Relaxed crystal structures

CaOsSi2 (P21/m), relaxed in r2SCAN:
{"group": "P2_1/m", "cell": {"a": 4.537, "b": 3.996, "c": 8.22, "beta": 102.13}, "sites": [["Ca", "2e", 0.0765, 0.25, 0.1981], ["Os", "2e", 0.3826, 0.25, 0.6145], ["Si", "2e", 0.4697, 0.25, 0.9083], ["Si", "2e", 0.8361, 0.25, 0.509]]}

LiScSi2 (Cmcm), relaxed in r2SCAN:
{"group": "Cmcm", "cell": {"a": 3.965, "b": 11.632, "c": 6.083}, "sites": [["Li", "4c", 0, 0.2226, 0.25], ["Sc", "4c", 0, 0.9509, 0.25], ["Si", "8f", 0, 0.4011, 0.5569]]}

LiScSi2 (Pnma), relaxed in r2SCAN:
{"group": "Pnma", "cell": {"a": 7.512, "b": 3.669, "c": 9.704}, "sites": [["Li", "4c", -0.0192, 0.25, 0.8961], ["Sc", "4c", 0.1355, 0.25, 0.3585], ["Si", "4c", 0.2464, 0.25, 0.0595], ["Si", "4c", 0.1465, 0.25, 0.6806]]}

NbNiSi2 (P4/nmm), relaxed in r2SCAN:
{"group": "P4/nmm", "origin": 2, "cell": {"a": 3.559, "c": 8.672}, "sites": [["Nb", "2c", 0.25, 0.25, 0.2706], ["Ni", "2a", 0.75, 0.25, 0], ["Si", "2b", 0.75, 0.25, 0.5], ["Si", "2c", 0.25, 0.25, 0.8326]]}
